Relaxed structures from a DFT study of these cases:
- an N dangling bond (backed by two Si and one Al) near the interface of Si3N4 on the polar faces of Al0.25Ga0.75N
- an N dangling bond (backed by two Si and one Al) with Se in place of the N near the interface of Si3N4 on the polar faces of Al0.25Ga0.75N

They can include metastable forms and reference structures, such as a clean host or a free molecule. Learned potentials proposed many of the starting structures, and made any amorphous part.

A periodic cell (Al20Ga55H20N145SeSi50, charge +4), relaxed in r2SCAN:
291
Lattice="11.4786 0 0 -0.4415 11.4701 0 -0.3003 -0.2072 23.7841" pbc="T T T"
H 7.239 10.327 0.021
N 10.201 1.197 0.472
N 0.046 6.629 0.531
N 9.176 4.402 0.675
N 6.992 1.982 0.792
N 3.84 2.716 0.83
N 0.748 3.52 0.838
N 6.084 5.025 0.75
N 2.127 8.903 0.83
N 10.562 9.683 0.807
N 4.306 11.081 0.783
N 8.3 7.369 0.909
N 5.241 8.046 0.898
N 1.641 0.429 0.982
N 3.091 5.804 0.977
N 7.463 10.424 1.001
Ga 8.747 2.502 1.247
Ga 10.132 7.861 1.323
Al 9.245 10.964 1.309
Ga 6.54 0.276 1.437
Al 0.384 1.695 1.365
Ga 5.691 3.198 1.402
Ga 10.947 4.875 1.4
Ga 7.836 5.573 1.438
Al 4.782 6.279 1.444
Ga 1.771 7.068 1.381
Al 0.832 10.173 1.409
Ga 3.384 0.9 1.452
Ga 2.567 4.075 1.459
Ga 6.986 8.632 1.538
Ga 3.903 9.33 1.498
N 8.787 2.523 3.246
N 9.224 10.945 3.224
N 0.352 1.763 3.269
N 10.96 4.853 3.308
N 10.099 7.85 3.282
N 0.856 10.089 3.315
N 6.524 0.219 3.377
N 3.484 0.966 3.389
N 5.659 3.332 3.351
N 2.57 4.07 3.398
N 7.819 5.554 3.359
N 4.814 6.337 3.361
N 1.732 7.121 3.364
N 6.942 8.619 3.445
N 3.892 9.331 3.42
Ga 1.674 0.456 3.92
Ga 10.088 1.247 3.938
Ga 6.996 2.028 3.928
Ga 9.194 4.298 3.947
Al 3.037 5.841 3.928
Ga 10.537 9.656 3.921
Ga 3.902 2.771 3.982
Ga 0.795 3.529 3.964
Al 6.084 5.068 3.969
Ga -0.044 6.617 3.985
Ga 8.328 7.35 3.967
Al 5.212 8.09 4.009
Al 2.134 8.87 3.991
Ga 7.454 10.438 3.958
Ga 4.341 11.152 4.033
N 2.99 5.861 5.849
N 1.677 0.479 5.886
N 10.086 1.247 5.893
N 6.982 1.985 5.896
N 3.887 2.779 5.924
N 0.765 3.56 5.92
N 9.241 4.317 5.9
N 6.096 5.063 5.857
N -0.04 6.572 5.939
N 8.328 7.373 5.908
N 5.183 8.145 5.892
N 2.155 8.868 5.896
N 10.528 9.665 5.877
N 7.419 10.467 5.91
N 4.359 11.15 5.99
Al 6.554 0.236 6.496
Ga 3.433 0.994 6.529
Ga 8.753 2.521 6.506
Ga 5.663 3.281 6.524
Ga 2.555 4.073 6.515
Al 10.968 4.817 6.514
Ga 7.864 5.575 6.488
Ga 4.765 6.338 6.509
Al 1.708 7.109 6.479
Ga 10.103 7.886 6.518
Ga 6.972 8.657 6.486
Al 3.885 9.38 6.511
Ga 0.82 10.164 6.528
Ga 9.203 10.935 6.525
Ga 0.37 1.756 6.551
N 6.557 0.249 8.4
N 10.969 4.806 8.422
N 7.809 5.579 8.437
N 1.71 7.109 8.376
N 6.938 8.643 8.443
N 3.911 9.358 8.422
N 3.393 1.047 8.499
N 0.401 1.722 8.539
N 8.744 2.531 8.462
N 5.619 3.311 8.498
N 2.589 4.038 8.486
N 4.813 6.342 8.48
N 10.094 7.925 8.475
N 0.834 10.218 8.517
N 9.202 10.943 8.487
Ga 4.317 11.206 8.936
Ga 9.175 4.338 9.018
Al 6.09 5.063 9.042
Ga -0.052 6.611 9.01
Ga 8.302 7.38 9.001
Al 5.22 8.111 9.01
Ga 7.423 10.422 9.047
Al 1.703 0.481 9.142
Ga 10.07 1.264 9.101
Ga 6.971 2.026 9.069
Al 3.88 2.795 9.075
Ga 0.821 3.54 9.121
Ga 3.012 5.838 9.078
Ga 2.124 8.87 9.06
Ga 10.542 9.713 9.142
N -0.027 6.641 10.95
N 8.33 7.405 10.937
N 5.194 8.14 10.927
N 4.291 11.181 10.864
N 3.879 2.811 11.001
N 9.144 4.349 10.97
N 6.103 5.052 10.958
N 2.96 5.866 11.041
N 7.423 10.421 11.029
N 1.692 0.472 11.129
N 10.043 1.332 11.064
N 7.014 2.002 11.079
N 0.784 3.52 11.141
N 2.154 8.82 11.067
N 10.537 9.774 11.182
Al 3.9 9.419 11.374
Ga 6.475 0.187 11.499
Ga 10.921 4.875 11.519
Ga 7.831 5.662 11.54
Ga 10.106 7.914 11.54
Ga 3.496 1.016 11.588
Al 8.751 2.612 11.585
Ga 5.653 3.272 11.617
Ga 4.751 6.342 11.565
Ga 6.963 8.624 11.582
Al 0.326 1.735 11.66
Al 1.662 7.071 11.655
Ga 9.12 11.047 11.708
Ga 2.564 4.089 11.763
Ga 0.9 10.11 11.791
H 0.174 1.528 13.236
H 4.073 1.231 13.329
N 8.807 3.001 13.409
N 5.586 11.267 13.413
N 10.591 5.179 13.46
N 4.981 6.091 13.466
N 10.107 7.841 13.451
N 7.088 8.316 13.481
N 2.91 4.25 13.645
N 1.351 6.924 13.552
N 5.562 3.166 13.704
N 7.884 5.937 13.718
Se 4.164 9.982 13.69
N 9.002 -0.026 13.781
H 6.532 3.392 13.942
H -0.254 4.464 13.876
N 1.474 9.594 13.895
Si 8.967 4.597 14.028
Si 8.571 7.629 14.044
Si -0.27 6.723 14.112
Si 4.502 4.604 14.191
Si 6.228 6.945 14.167
H 0.376 2.655 14.255
H 9.319 10.955 14.304
Si 5.454 1.34 14.356
Si 8.783 1.7 14.516
Si 6.959 11.108 14.491
Si 1.982 8.1 14.564
N 7.165 1.318 14.958
N 0.484 3.391 14.972
Si 2.12 3.869 15.104
Si 0.903 10.543 15.151
N 1.522 0.752 15.326
N 10.689 10.585 15.573
N 10.048 1.796 15.721
N 3.335 2.704 15.677
N 9.133 4.31 15.674
N 8.598 7.998 15.736
N 4.653 0.456 15.789
N 5.884 7.489 15.781
N 6.604 10.148 15.811
N 4.698 4.798 15.916
N -0.34 6.783 15.87
Si 10.561 3.418 16.03
N 2.827 7.907 16.017
Si -0.136 0.769 16.108
Si 2.988 1.146 16.137
H 9.016 5.085 16.316
N 1.942 5.196 16.258
Si 7.109 8.592 16.338
Si 4.463 7.818 16.663
Si 4.522 3.304 16.797
Si 9.884 7.612 16.798
N 1.351 9.974 16.775
Si 5.295 10.83 16.792
H 6.471 2.072 16.945
Si 0.5 5.69 17.027
Si 3.442 5.354 17.054
Si -0.305 10.2 17.208
N 4.302 9.472 17.289
N 5.668 2.297 17.536
N 11.065 4.163 17.464
Si 2.58 9.097 17.484
H 6.854 6.028 17.7
N 2.575 1.321 17.775
N -0.122 0.331 17.854
N 9.439 6.436 17.948
N 4.088 6.659 17.928
N 10.387 8.908 17.853
N 6.842 0.095 18.038
N 3.509 3.958 18.037
N 7.14 8.758 18.035
H 2.043 0.579 18.205
N 0.638 6.713 18.439
Si 7.968 5.986 18.659
Si 2.697 2.684 18.792
Si 7.393 10.358 18.76
Si 10.074 3.857 18.915
Si 5.867 1.242 19.015
N 9.654 2.188 18.981
H 8.645 2.155 19.09
N 8.393 4.428 19.217
Si 10.606 6.493 19.249
N 2.15 8.816 19.202
Si 10.384 0.674 19.288
N 9.004 10.664 19.37
Si 10.135 9.289 19.538
Si 6.535 8.116 19.586
Si 4.308 6.258 19.663
N 4.98 -0.133 19.807
Si 1.641 7.234 19.798
N 3.919 2.221 19.892
N 1.368 2.997 19.857
N 10.981 4.948 19.924
N 5.452 4.88 19.996
N 2.605 5.831 20.122
N 7.529 6.848 20.113
N 4.92 7.9 20.112
N 6.445 2.472 20.177
N 9.919 7.751 20.19
N 6.663 9.739 20.192
Si 7.127 4.062 20.295
N 2.159 0.294 20.362
Si 1.175 4.627 20.483
N -0.001 9.864 20.486
Si 1.744 10.035 20.453
Si 4.918 3.346 20.59
Si 3.793 0.693 20.655
Si 4.801 9.697 20.68
Si 1.141 1.559 20.93
N 11.007 0.9 21.015
H -0.355 10.678 21.009
N 0.718 7.332 21.393
Si 8.716 7.351 21.35
H 0.205 8.214 21.375
N 3.152 9.851 21.548
Si 7.28 10.081 21.792
N 8.375 0.276 22.012
N 7.35 4.307 22.03
N 4.506 3.624 22.235
N 0.805 4.807 22.189
N 9.567 5.999 22.207
N 8.231 8.733 22.185
N 4.094 0.927 22.323
N 5.544 10.124 22.275
H 7.576 0.811 22.375
Si 9.818 1.24 22.389
N 1.674 2.258 22.416
N 10.118 3.021 22.369
H 5.457 6.123 22.364
Si -0.146 6.217 22.507
Si 8.965 4.384 22.691
Si 5.761 4.741 22.786
Si 4.065 10.812 22.825
Si 3.434 2.393 22.9
Si 0.374 3.33 22.9
H 1.909 8.672 23.593
H 10.204 9.449 23.567
H 7.936 7.327 23.684
H 4.972 7.906 23.662

A periodic cell (Al20Ga55H20N145SeSi50, charge +4), relaxed in r2SCAN:
291
Lattice="11.4786 0 0 -0.4415 11.4701 0 -0.3003 -0.2072 23.7841" pbc="T T T"
H 7.248 10.321 0.02
N 10.195 1.203 0.472
N 0.038 6.636 0.538
N 9.17 4.408 0.68
N 6.987 1.987 0.807
N 3.831 2.72 0.835
N 0.741 3.527 0.843
N 6.081 5.031 0.757
N 2.125 8.907 0.827
N 10.56 9.688 0.804
N 4.298 11.088 0.785
N 8.296 7.373 0.912
N 5.238 8.051 0.896
N 1.637 0.435 0.982
N 3.086 5.808 0.982
N 7.46 10.427 1.001
Ga 8.748 2.508 1.253
Ga 10.127 7.868 1.329
Al 9.243 10.968 1.31
Ga 6.534 0.272 1.438
Al 0.378 1.702 1.367
Ga 5.681 3.206 1.406
Ga 10.941 4.881 1.407
Ga 7.833 5.578 1.444
Al 4.783 6.286 1.448
Ga 1.765 7.075 1.385
Al 0.83 10.175 1.41
Ga 3.382 0.905 1.459
Ga 2.561 4.076 1.465
Ga 6.983 8.636 1.543
Ga 3.901 9.334 1.501
N 8.791 2.522 3.244
N 9.228 10.946 3.22
N 0.359 1.762 3.268
N 10.964 4.854 3.31
N 10.104 7.852 3.28
N 0.862 10.092 3.311
N 6.527 0.219 3.374
N 3.486 0.966 3.39
N 5.662 3.33 3.351
N 2.575 4.072 3.399
N 7.823 5.555 3.36
N 4.816 6.338 3.359
N 1.738 7.123 3.362
N 6.946 8.62 3.446
N 3.897 9.333 3.419
Ga 1.679 0.455 3.931
Ga 10.093 1.244 3.94
Ga 7 2.025 3.935
Al 3.042 5.842 3.934
Ga 10.542 9.657 3.922
Ga 3.905 2.769 3.989
Ga 0.799 3.53 3.969
Ga 9.199 4.298 3.95
Al 6.09 5.068 3.969
Ga -0.039 6.619 3.987
Ga 8.333 7.35 3.969
Al 5.216 8.092 4.013
Al 2.14 8.872 3.995
Ga 7.459 10.44 3.961
Ga 4.345 11.152 4.038
N 2.999 5.857 5.846
N 1.692 0.476 5.89
N 10.101 1.241 5.887
N 6.993 1.978 5.896
N 3.897 2.772 5.926
N 0.78 3.556 5.918
N 9.255 4.313 5.895
N 6.108 5.057 5.851
N -0.027 6.57 5.932
N 8.342 7.369 5.901
N 5.192 8.142 5.893
N 2.165 8.866 5.896
N 10.539 9.662 5.869
N 7.429 10.468 5.907
N 4.37 11.147 5.99
Al 6.562 0.23 6.508
Ga 3.449 0.987 6.546
Ga 8.769 2.515 6.505
Ga 5.675 3.277 6.526
Ga 2.569 4.07 6.522
Al 10.985 4.816 6.515
Ga 7.878 5.571 6.488
Ga 4.777 6.329 6.507
Al 1.721 7.106 6.482
Ga 10.117 7.883 6.519
Ga 6.988 8.654 6.482
Al 3.895 9.378 6.519
Ga 0.828 10.16 6.535
Ga 9.216 10.929 6.527
Ga 0.385 1.752 6.555
N 6.564 0.239 8.412
N 8.77 2.519 8.45
N 10.999 4.803 8.414
N 7.833 5.567 8.427
N 1.729 7.103 8.372
N 6.964 8.638 8.426
N 3.927 9.352 8.429
N 3.418 1.035 8.517
N 0.424 1.717 8.531
N 5.636 3.303 8.491
N 2.615 4.03 8.488
N 4.832 6.325 8.466
N 10.117 7.92 8.464
N 0.842 10.215 8.51
N 9.221 10.931 8.481
Ga 9.206 4.328 9.014
Al 6.115 5.053 9.04
Ga -0.034 6.612 9.017
Ga 8.327 7.371 8.998
Al 5.249 8.094 8.983
Ga 7.443 10.414 9.049
Ga 4.333 11.19 8.976
Ga 10.095 1.249 9.095
Ga 6.995 2.024 9.062
Al 3.903 2.788 9.087
Ga 0.845 3.533 9.122
Ga 3.03 5.836 9.081
Ga 2.126 8.868 9.063
Al 1.718 0.47 9.153
Ga 10.557 9.7 9.163
N 9.201 4.327 10.945
N 6.136 5.033 10.947
N -0.001 6.65 10.949
N 8.358 7.393 10.916
N 5.239 8.106 10.876
N 4.306 11.14 10.93
N 10.082 1.304 11.05
N 7.05 2.009 11.05
N 3.912 2.799 11.017
N 2.985 5.867 11.046
N 2.159 8.829 11.045
N 7.447 10.416 11.026
N 1.71 0.466 11.121
N 0.83 3.51 11.135
N 10.556 9.757 11.191
Al 3.925 9.349 11.327
Ga 6.516 0.198 11.508
Ga 10.971 4.877 11.507
Ga 4.798 6.316 11.541
Ga 3.505 1.002 11.601
Al 8.801 2.592 11.553
Ga 5.693 3.267 11.618
Ga 7.879 5.637 11.562
Ga 10.113 7.902 11.584
Ga 7.004 8.605 11.55
Al 0.357 1.728 11.657
Al 1.683 7.089 11.665
Ga 9.148 11.028 11.717
Ga 2.601 4.09 11.766
Ga 0.91 10.113 11.852
H 0.225 1.528 13.239
H 4.008 1.193 13.342
N 6.174 0.032 13.388
N 8.929 2.936 13.372
N 10.773 5.164 13.448
N 8.079 5.784 13.501
N 5.038 6.128 13.465
N 10.037 7.791 13.489
N 7.081 8.291 13.461
N 1.384 7.068 13.56
N 5.572 3.166 13.725
N 2.957 4.309 13.677
Se 4.182 9.263 13.706
N 9.033 -0.023 13.81
N 1.326 9.741 13.835
H -0.043 4.483 13.851
Si 9.131 4.548 13.93
H 6.547 3.374 13.965
Si 8.462 7.418 14.022
Si -0.226 6.773 14.123
Si 5.672 7.557 14.11
Si 4.577 4.655 14.222
H 0.425 2.636 14.311
Si 5.414 1.326 14.354
Si 2.164 8.312 14.422
H 9.342 10.959 14.353
Si 8.846 1.697 14.519
Si 6.988 11.129 14.506
N 7.203 1.345 15.031
N 0.528 3.378 15.022
Si 2.144 3.904 15.136
Si 0.788 10.596 15.13
N 1.475 0.791 15.386
N 9.172 4.325 15.604
N 10.591 10.66 15.603
N 3.338 2.724 15.69
N 8.497 7.863 15.733
N 4.625 0.455 15.761
N 10.042 1.839 15.781
N 5.742 7.586 15.826
N 6.581 10.151 15.802
N -0.375 6.774 15.883
Si 10.578 3.46 16.04
N 4.703 4.823 15.951
Si 2.982 1.153 16.136
N 2.74 7.968 16.071
Si -0.155 0.816 16.18
H 8.999 5.126 16.196
N 1.944 5.233 16.278
Si 7.064 8.573 16.339
Si 4.529 3.326 16.82
Si 9.825 7.58 16.776
Si 4.366 7.89 16.758
N 1.25 10.002 16.754
Si 5.25 10.857 16.765
H 6.439 2.072 16.943
Si 0.484 5.731 17.029
Si 3.445 5.38 17.074
Si -0.39 10.21 17.202
N 4.211 9.552 17.333
N 11.056 4.196 17.485
Si 2.475 9.148 17.475
N 5.674 2.336 17.566
H 6.817 6.045 17.71
N 2.573 1.333 17.785
N 10.302 8.908 17.836
N -0.144 0.334 17.907
N 6.824 0.111 18.026
N 3.49 3.974 18.047
N 9.411 6.436 17.974
N 4.055 6.683 17.971
N 7.097 8.769 18.037
H 1.939 0.635 18.152
N 0.609 6.73 18.461
H 8.683 2.144 18.652
Si 7.935 5.986 18.663
Si 2.671 2.703 18.8
Si 7.36 10.368 18.754
Si 10.053 3.874 18.927
Si 5.872 1.259 19.016
N 9.63 2.203 19.014
N 8.362 4.427 19.215
N 2.101 8.841 19.206
Si 10.349 0.688 19.318
Si 10.577 6.503 19.257
N 8.968 10.674 19.379
Si 10.095 9.302 19.524
Si 6.509 8.131 19.593
Si 4.283 6.269 19.693
N 4.966 -0.104 19.813
Si 1.613 7.254 19.804
N 3.861 2.257 19.932
N 1.326 3.013 19.853
N 10.952 4.963 19.946
N 5.432 4.893 20.012
N 2.574 5.849 20.145
N 7.514 6.869 20.12
N 4.899 7.914 20.134
N 6.406 2.469 20.212
N 9.892 7.766 20.202
N 6.635 9.758 20.192
Si 7.117 4.036 20.304
N 2.134 0.307 20.37
Si 1.152 4.642 20.491
N -0.041 9.876 20.485
Si 1.71 10.053 20.456
Si 4.894 3.359 20.606
Si 3.769 0.715 20.654
Si 4.778 9.719 20.681
Si 1.12 1.576 20.929
N 10.983 0.92 21.025
H -0.402 10.681 21.017
N 0.679 7.35 21.399
Si 8.689 7.365 21.366
H 0.171 8.235 21.387
N 3.126 9.866 21.548
Si 7.255 10.101 21.791
N 8.355 0.291 22.017
N 7.34 4.312 22.036
N 0.785 4.822 22.198
N 9.547 6.015 22.219
N 8.204 8.751 22.191
H 7.547 0.841 22.333
N 4.073 0.937 22.328
N 4.492 3.64 22.254
N 5.522 10.141 22.276
Si 9.797 1.256 22.395
N 1.659 2.274 22.417
N 10.105 3.035 22.375
H 5.453 6.135 22.375
Si -0.167 6.229 22.519
Si 8.95 4.394 22.698
Si 5.754 4.75 22.793
Si 4.045 10.824 22.828
Si 3.421 2.405 22.904
Si 0.359 3.342 22.907
H 1.908 8.676 23.59
H 10.204 9.454 23.564
H 7.928 7.328 23.688
H 4.971 7.912 23.66

A periodic cell (Al20Ga55H20N145SeSi50), relaxed in r2SCAN:
291
Lattice="11.4786 0 0 -0.4415 11.4701 0 -0.3003 -0.2072 23.7841" pbc="T T T"
H 7.253 10.329 0.017
N 10.196 1.203 0.475
N 0.043 6.631 0.538
N 9.174 4.408 0.68
N 6.989 1.984 0.776
N 3.832 2.718 0.832
N 0.749 3.523 0.837
N 6.089 5.031 0.761
N 2.124 8.901 0.829
N 10.561 9.683 0.807
N 4.303 11.082 0.779
N 1.634 0.42 0.938
N 3.101 5.809 0.937
N 8.301 7.373 0.911
N 5.241 8.046 0.899
N 7.464 10.427 0.999
Ga 8.74 2.501 1.238
Ga 10.138 7.86 1.319
Al 9.247 10.97 1.301
Ga 6.534 0.284 1.42
Ga 3.357 0.897 1.431
Al 0.403 1.682 1.35
Ga 5.688 3.193 1.389
Ga 2.577 4.101 1.447
Ga 10.951 4.874 1.395
Ga 7.834 5.575 1.437
Al 4.763 6.273 1.439
Ga 1.791 7.053 1.365
Al 0.837 10.19 1.4
Ga 6.984 8.635 1.531
Ga 3.9 9.332 1.488
N 8.789 2.521 3.244
N 9.226 10.942 3.217
N 0.354 1.761 3.262
N 5.66 3.328 3.345
N 10.963 4.85 3.305
N 10.1 7.846 3.279
N 0.858 10.079 3.311
N 6.525 0.213 3.365
N 3.488 0.96 3.376
N 2.572 4.062 3.393
N 7.824 5.551 3.359
N 4.823 6.335 3.361
N 1.734 7.117 3.361
N 6.945 8.617 3.439
N 3.894 9.325 3.412
Ga 1.679 0.45 3.903
Ga 10.094 1.246 3.93
Ga 6.996 2.022 3.919
Ga 9.2 4.292 3.942
Al 3.04 5.834 3.911
Ga 10.543 9.652 3.915
Ga 3.9 2.762 3.974
Ga 0.803 3.523 3.958
Al 6.086 5.062 3.962
Ga -0.036 6.614 3.98
Ga 8.331 7.346 3.964
Al 5.214 8.083 4.004
Al 2.134 8.861 3.985
Ga 7.455 10.439 3.952
Ga 4.341 11.149 4.023
N 6.106 5.05 5.846
N 2.996 5.85 5.835
N 1.685 0.468 5.873
N 10.093 1.233 5.881
N 6.987 1.97 5.887
N 3.892 2.764 5.914
N 0.772 3.552 5.912
N 9.251 4.308 5.891
N -0.034 6.564 5.93
N 8.335 7.364 5.899
N 5.189 8.137 5.885
N 2.16 8.858 5.887
N 10.528 9.656 5.865
N 7.423 10.461 5.901
N 4.366 11.138 5.976
Al 6.553 0.224 6.504
Ga 3.442 0.979 6.536
Ga 0.379 1.746 6.547
Ga 8.761 2.507 6.5
Ga 5.666 3.268 6.521
Ga 2.566 4.061 6.514
Al 10.979 4.809 6.515
Ga 7.871 5.563 6.489
Ga 4.771 6.322 6.502
Al 1.717 7.098 6.476
Ga 10.111 7.878 6.521
Ga 6.98 8.651 6.486
Al 3.889 9.372 6.512
Ga 0.822 10.154 6.526
Ga 9.207 10.923 6.53
N 6.553 0.232 8.401
N 8.761 2.512 8.44
N 10.988 4.796 8.411
N 7.824 5.559 8.425
N 1.722 7.095 8.364
N 6.952 8.634 8.428
N 3.917 9.34 8.409
N 3.405 1.024 8.492
N 0.411 1.71 8.516
N 5.626 3.295 8.479
N 2.608 4.021 8.476
N 4.825 6.318 8.458
N 10.105 7.913 8.463
N 0.829 10.203 8.493
N 9.206 10.923 8.48
Ga 9.197 4.317 9.025
Al 6.104 5.041 9.047
Ga -0.041 6.605 9.022
Ga 8.314 7.363 9.008
Al 5.233 8.089 8.992
Ga 4.317 11.181 8.992
Al 1.708 0.459 9.149
Ga 10.083 1.242 9.102
Ga 6.983 2.015 9.07
Al 3.892 2.77 9.092
Ga 0.84 3.523 9.125
Ga 3.022 5.826 9.088
Ga 2.121 8.863 9.069
Ga 7.425 10.415 9.073
Ga 10.547 9.698 9.177
N 9.193 4.314 10.95
N 6.123 5.017 10.943
N -0.011 6.643 10.945
N 8.341 7.381 10.917
N 5.221 8.097 10.876
N 4.28 11.126 10.912
N 10.065 1.298 11.047
N 7.043 2.007 11.033
N 3.897 2.777 10.994
N 2.973 5.857 11.04
N 2.146 8.821 11.036
N 7.423 10.417 11.04
N 1.669 0.445 11.069
N 0.822 3.499 11.125
N 10.534 9.751 11.191
Al 3.912 9.349 11.365
Ga 10.967 4.866 11.517
Ga 6.468 0.199 11.559
Al 0.352 1.707 11.644
Al 8.784 2.58 11.576
Ga 5.667 3.237 11.617
Ga 7.861 5.623 11.585
Ga 4.785 6.302 11.568
Ga 10.098 7.895 11.594
Ga 6.984 8.6 11.565
Ga 3.458 0.974 11.687
Al 1.676 7.081 11.679
Ga 2.608 4.068 11.782
Ga 9.123 11.03 11.756
Ga 0.9 10.111 11.863
H 0.235 1.511 13.223
H 3.618 1.045 13.255
N 6.198 0.153 13.395
N 8.934 2.924 13.391
N 10.78 5.161 13.446
N 8.085 5.758 13.507
N 5.051 6.092 13.464
N 10.023 7.794 13.489
N 7.065 8.255 13.453
N 1.368 7.062 13.556
N 5.595 3.147 13.742
N 2.965 4.279 13.659
Se 4.142 9.212 13.722
N 9.05 -0.001 13.816
N 1.317 9.734 13.832
H 6.569 3.423 13.926
H -0.023 4.495 13.857
Si 9.144 4.54 13.937
Si 8.452 7.397 14.018
Si -0.232 6.783 14.118
Si 5.647 7.529 14.107
Si 4.564 4.645 14.222
H 0.45 2.638 14.309
Si 2.184 8.294 14.414
H 9.342 10.977 14.38
Si 5.687 1.39 14.491
Si 6.987 11.2 14.496
Si 8.865 1.719 14.591
N 0.558 3.389 15.005
Si 2.179 3.897 15.121
Si 0.817 10.602 15.131
N 7.309 1.388 15.23
N 1.517 0.794 15.393
N 9.209 4.318 15.607
N 10.617 10.676 15.604
N 3.37 2.735 15.707
N 8.493 7.858 15.725
N 4.694 0.498 15.77
N 10.111 1.85 15.798
N 5.742 7.587 15.824
N 6.595 10.161 15.774
N -0.377 6.777 15.877
Si 10.628 3.468 16.037
N 4.708 4.83 15.953
Si 3.035 1.169 16.133
N 2.734 7.976 16.083
Si -0.098 0.824 16.193
H 9.033 5.113 16.207
N 1.951 5.235 16.259
Si 7.061 8.585 16.318
Si 4.362 7.904 16.75
Si 4.54 3.336 16.846
Si 9.822 7.581 16.77
N 1.264 10.01 16.759
Si 5.272 10.855 16.76
H 6.444 2.078 16.948
Si 0.509 5.744 17.02
Si 3.442 5.384 17.067
Si -0.376 10.209 17.2
N 4.232 9.563 17.345
N 11.08 4.207 17.483
Si 2.49 9.147 17.465
N 5.708 2.376 17.597
H 6.818 6.043 17.704
N 2.616 1.336 17.789
N 10.305 8.91 17.825
N -0.123 0.328 17.916
N 6.849 0.108 18.034
N 9.406 6.429 17.958
N 4.063 6.685 17.967
N 7.104 8.773 18.025
N 3.494 3.992 18.062
H 2.066 0.595 18.196
H 8.75 2.133 18.516
N 0.611 6.74 18.456
Si 7.933 5.988 18.661
Si 7.376 10.363 18.75
Si 2.673 2.717 18.794
Si 10.063 3.882 18.921
Si 5.916 1.269 19.012
N 9.64 2.203 19.003
N 8.358 4.424 19.206
Si 10.574 6.505 19.241
N 2.107 8.847 19.206
Si 10.361 0.686 19.311
N 8.981 10.671 19.382
Si 10.11 9.291 19.526
Si 6.508 8.125 19.582
Si 4.281 6.27 19.683
N 4.976 -0.074 19.815
N 1.299 3.017 19.826
Si 1.612 7.261 19.807
N 10.934 4.97 19.945
N 3.813 2.294 19.985
N 5.431 4.895 20.025
N 2.571 5.852 20.14
N 7.501 6.86 20.113
N 4.898 7.922 20.131
N 6.402 2.466 20.24
N 9.907 7.762 20.191
N 6.641 9.754 20.185
Si 7.113 4.034 20.299
N 2.142 0.312 20.373
Si 1.132 4.645 20.475
N -0.028 9.882 20.483
Si 1.718 10.058 20.452
Si 4.897 3.363 20.614
Si 3.776 0.735 20.656
Si 4.784 9.732 20.667
Si 1.13 1.591 20.916
N 10.99 0.932 21.02
H -0.384 10.698 20.996
Si 8.696 7.368 21.334
N 0.714 7.363 21.426
H 0.175 8.23 21.387
N 3.14 9.872 21.544
Si 7.264 10.092 21.782
N 8.368 0.282 22.021
N 7.349 4.318 22.038
N 0.779 4.825 22.189
N 9.548 6.024 22.223
N 8.211 8.745 22.185
H 7.561 0.83 22.345
N 4.074 0.941 22.334
N 4.508 3.647 22.269
N 5.533 10.146 22.272
Si 9.806 1.258 22.384
N 1.669 2.295 22.4
N 10.107 3.036 22.381
H 5.471 6.143 22.389
Si -0.159 6.237 22.504
Si 8.958 4.403 22.691
Si 5.764 4.753 22.792
Si 4.051 10.827 22.816
Si 3.423 2.413 22.897
Si 0.37 3.348 22.898
H 1.903 8.673 23.592
H 10.206 9.451 23.567
H 7.943 7.328 23.684
H 4.97 7.9 23.662
